Relaxed structures: Pmmn Ag3Sn(100) on Fm-3m Au(100)

4 cells of Ag3Sn(100) on 15 of Au(100), with [012] along [03-5]; the film is strained by +2.4% and −0.5% in the plane and −0.8% along its normal. The learned potential PET-MAD placed the film on the substrate, for up to three pairs of terminations. DFT then relaxed up to 6 Å on each side of the interface, with the rest of the substrate held and the rest of the film rigid, and the same atoms of each slab alone.

The interface (60 Ag, 90 Au and 20 Sn atoms), relaxed in r2SCAN+rVV10:
170
Lattice="2.9074 11.6294 0 -11.6294 -2.9074 0 0 0 35.84" pbc="T T F"
Au -10.173 -1.46 6.756
Au -7.266 -1.46 6.756
Au -10.173 1.447 6.756
Au -7.266 1.447 6.756
Au -4.358 1.447 6.756
Au -1.451 1.447 6.756
Au -7.266 4.355 6.756
Au -4.358 4.355 6.756
Au -1.451 4.355 6.756
Au -7.266 7.262 6.756
Au -4.358 7.262 6.756
Au -1.451 7.262 6.756
Au 1.456 7.262 6.756
Au -1.451 10.17 6.756
Au 1.456 10.17 6.756
Au -8.721 -0.007 8.793
Au -5.814 -0.007 8.793
Au -2.906 -0.007 8.793
Au -8.721 2.9 8.793
Au -5.814 2.9 8.793
Au -2.906 2.9 8.793
Au 0.001 2.9 8.793
Au -8.721 5.807 8.793
Au -5.814 5.807 8.793
Au -2.906 5.807 8.793
Au 0.001 5.807 8.793
Au -8.721 8.715 8.793
Au -5.814 8.715 8.793
Au -2.906 8.715 8.793
Au 0.001 8.715 8.793
Au -10.169 -1.451 10.861
Au -7.262 -1.451 10.861
Au -10.169 1.457 10.861
Au -7.262 1.457 10.861
Au -4.354 1.457 10.861
Au -1.447 1.457 10.861
Au -7.262 4.364 10.861
Au -4.354 4.364 10.861
Au -1.447 4.364 10.861
Au -7.262 7.271 10.861
Au -4.354 7.271 10.861
Au -1.447 7.271 10.861
Au 1.46 7.271 10.861
Au -1.447 10.179 10.861
Au 1.46 10.179 10.861
Au -8.711 0.044 12.929
Au -5.816 0.004 12.933
Au -2.922 -0.014 12.938
Au -0.026 0.015 12.923
Au -8.694 2.932 12.941
Au -5.825 2.893 12.936
Au -2.924 2.887 12.905
Au 0.005 2.925 12.893
Au -8.714 5.83 12.923
Au -5.808 5.799 12.91
Au -2.882 5.81 12.892
Au 0.039 5.847 12.913
Au -5.816 8.749 12.894
Au -2.873 8.737 12.917
Au 0.024 8.742 12.938
Au -10.219 -1.381 14.936
Au -7.277 -1.426 14.943
Au -1.429 4.36 14.905
Au -7.269 7.304 14.914
Au -4.322 7.259 14.874
Au -4.403 1.41 15.011
Au -10.169 1.531 14.988
Au -1.514 1.48 14.971
Au -4.334 4.312 14.954
Au -7.218 4.392 15.022
Au -1.382 7.276 14.981
Au 1.515 7.333 15.01
Au -1.454 10.14 15.045
Au -7.282 1.467 15.071
Au 1.465 10.212 15.05
Au -5.844 8.749 16.893
Au -0.032 0.214 17.042
Au -2.781 5.705 16.955
Au -5.609 5.903 17.001
Au -2.984 8.549 17.022
Au -5.926 -0.189 17.119
Au -8.902 0.049 17.066
Au -3.01 0.003 17.105
Au -5.797 2.856 17.079
Au -2.922 2.856 17.131
Au -0.111 3.043 17.06
Au -8.678 3.089 17.116
Au 0.075 5.864 17.103
Au -8.486 5.998 17.102
Au 0.139 8.759 17.114
Ag -10.573 -0.891 19.348
Ag -4.719 0.977 19.312
Ag -1.808 1.408 19.291
Ag -10.058 1.938 19.29
Sn -4.336 3.922 19.289
Ag -1.365 4.402 19.264
Ag -3.668 6.782 19.334
Sn -0.806 7.338 19.323
Sn -7.646 0.035 19.442
Ag -9.51 4.88 19.392
Ag -7.195 2.93 19.496
Ag -6.609 5.781 19.512
Sn -8.563 7.829 19.467
Ag -2.724 9.626 19.503
Ag 0.169 10.227 19.5
Ag -5.639 8.764 19.579
Ag -9.536 0.481 21.744
Ag -3.673 2.062 21.703
Sn -0.784 2.754 21.683
Ag -2.947 4.951 21.698
Ag -0.116 5.61 21.662
Ag -10.267 -2.358 21.804
Ag -7.368 -1.625 21.822
Sn -4.418 -0.835 21.795
Ag -1.541 -0.177 21.771
Ag -6.523 1.312 21.768
Sn -8.852 3.388 21.77
Ag -5.894 4.129 21.797
Ag -8.167 6.278 21.814
Sn -5.19 7.04 21.811
Ag -2.304 7.8 21.767
Ag 0.619 8.516 21.763
Ag -10.75 -0.673 24.123
Sn -7.87 0.021 24.122
Ag -4.935 0.782 24.122
Ag -2.045 1.481 24.122
Ag -10.04 2.208 24.122
Ag -7.116 2.961 24.123
Sn -4.236 3.656 24.122
Ag -1.301 4.416 24.122
Ag -9.296 5.143 24.122
Ag -6.406 5.842 24.122
Ag -3.482 6.595 24.123
Sn -0.601 7.29 24.122
Sn -8.597 8.017 24.122
Ag -5.662 8.777 24.122
Ag -2.771 9.476 24.122
Ag 0.152 10.23 24.123
Ag -10.274 -2.375 26.488
Ag -7.378 -1.587 26.502
Sn -4.41 -0.87 26.494
Ag -1.489 -0.211 26.505
Ag -9.484 0.516 26.505
Ag -6.639 1.259 26.488
Ag -3.744 2.048 26.502
Sn -0.776 2.765 26.494
Sn -8.771 3.492 26.494
Ag -5.85 4.15 26.505
Ag -3.005 4.893 26.488
Ag -0.11 5.682 26.502
Ag -8.105 6.409 26.502
Sn -5.137 7.126 26.494
Ag -2.216 7.784 26.505
Ag 0.629 8.527 26.488
Ag -10.736 -0.717 28.813
Ag -4.978 0.795 28.814
Ag -2.071 1.464 28.808
Ag -10.066 2.191 28.808
Ag -7.102 2.917 28.813
Ag -1.344 4.429 28.814
Ag -9.339 5.156 28.814
Ag -6.432 5.825 28.808
Ag -3.467 6.551 28.813
Ag -5.705 8.79 28.814
Ag -2.798 9.459 28.808
Ag 0.167 10.185 28.813
Sn -7.878 0.018 29.081
Sn -4.244 3.652 29.081
Sn -0.609 7.287 29.081
Sn -8.605 8.013 29.081

The strained slab of Pmmn Ag3Sn(100) alone (60 Ag and 20 Sn atoms), relaxed in r2SCAN+rVV10:
80
Lattice="2.9074 11.6294 0 -11.6294 -2.9074 0 0 0 23.04" pbc="T T F"
Sn -7.905 0.004 6.646
Sn -4.27 3.638 6.645
Sn -0.636 7.271 6.646
Sn -8.631 7.999 6.646
Ag -10.759 -0.727 6.822
Ag -5.003 0.786 6.822
Ag -2.088 1.457 6.846
Ag -10.083 2.186 6.847
Ag -7.124 2.906 6.822
Ag -1.366 4.417 6.822
Ag -9.361 5.146 6.822
Ag -6.447 5.819 6.847
Ag -3.487 6.539 6.822
Ag -5.73 8.781 6.822
Ag -2.816 9.454 6.847
Ag 0.146 10.172 6.822
Ag -7.394 -1.587 9.149
Ag -1.498 -0.216 9.148
Ag -9.493 0.511 9.148
Ag -3.76 2.048 9.149
Ag -5.859 4.146 9.149
Ag -0.127 5.682 9.149
Ag -8.12 6.409 9.149
Ag -2.225 7.781 9.149
Ag -10.281 -2.371 9.18
Sn -4.393 -0.846 9.155
Ag -6.646 1.262 9.18
Sn -0.76 2.788 9.157
Sn -8.754 3.515 9.157
Ag -3.012 4.896 9.18
Sn -5.12 7.15 9.156
Ag 0.623 8.53 9.18
Ag -10.757 -0.667 11.521
Sn -7.877 0.028 11.521
Ag -4.942 0.788 11.52
Ag -2.052 1.487 11.52
Ag -10.047 2.214 11.52
Ag -7.123 2.967 11.521
Sn -4.243 3.662 11.521
Ag -1.308 4.422 11.52
Ag -9.303 5.149 11.52
Ag -6.413 5.848 11.52
Ag -3.489 6.602 11.521
Sn -0.608 7.296 11.521
Sn -8.604 8.023 11.521
Ag -5.669 8.783 11.52
Ag -2.779 9.482 11.52
Ag 0.145 10.236 11.521
Ag -10.281 -2.369 13.886
Ag -7.385 -1.58 13.9
Sn -4.417 -0.863 13.892
Ag -1.496 -0.205 13.903
Ag -9.491 0.522 13.903
Ag -6.646 1.265 13.886
Ag -3.751 2.054 13.9
Sn -0.783 2.771 13.892
Sn -8.778 3.498 13.892
Ag -5.857 4.156 13.903
Ag -3.012 4.899 13.886
Ag -0.117 5.688 13.9
Ag -8.112 6.415 13.9
Sn -5.144 7.132 13.892
Ag -2.223 7.79 13.903
Ag 0.622 8.533 13.886
Ag -10.743 -0.711 16.211
Ag -4.985 0.801 16.212
Ag -2.078 1.47 16.207
Ag -10.074 2.197 16.207
Ag -7.109 2.923 16.211
Ag -1.351 4.435 16.212
Ag -9.346 5.162 16.212
Ag -6.439 5.831 16.207
Ag -3.475 6.557 16.211
Ag -5.712 8.796 16.212
Ag -2.805 9.466 16.207
Ag 0.16 10.191 16.211
Sn -7.885 0.024 16.479
Sn -4.251 3.659 16.479
Sn -0.617 7.293 16.479
Sn -8.612 8.02 16.479
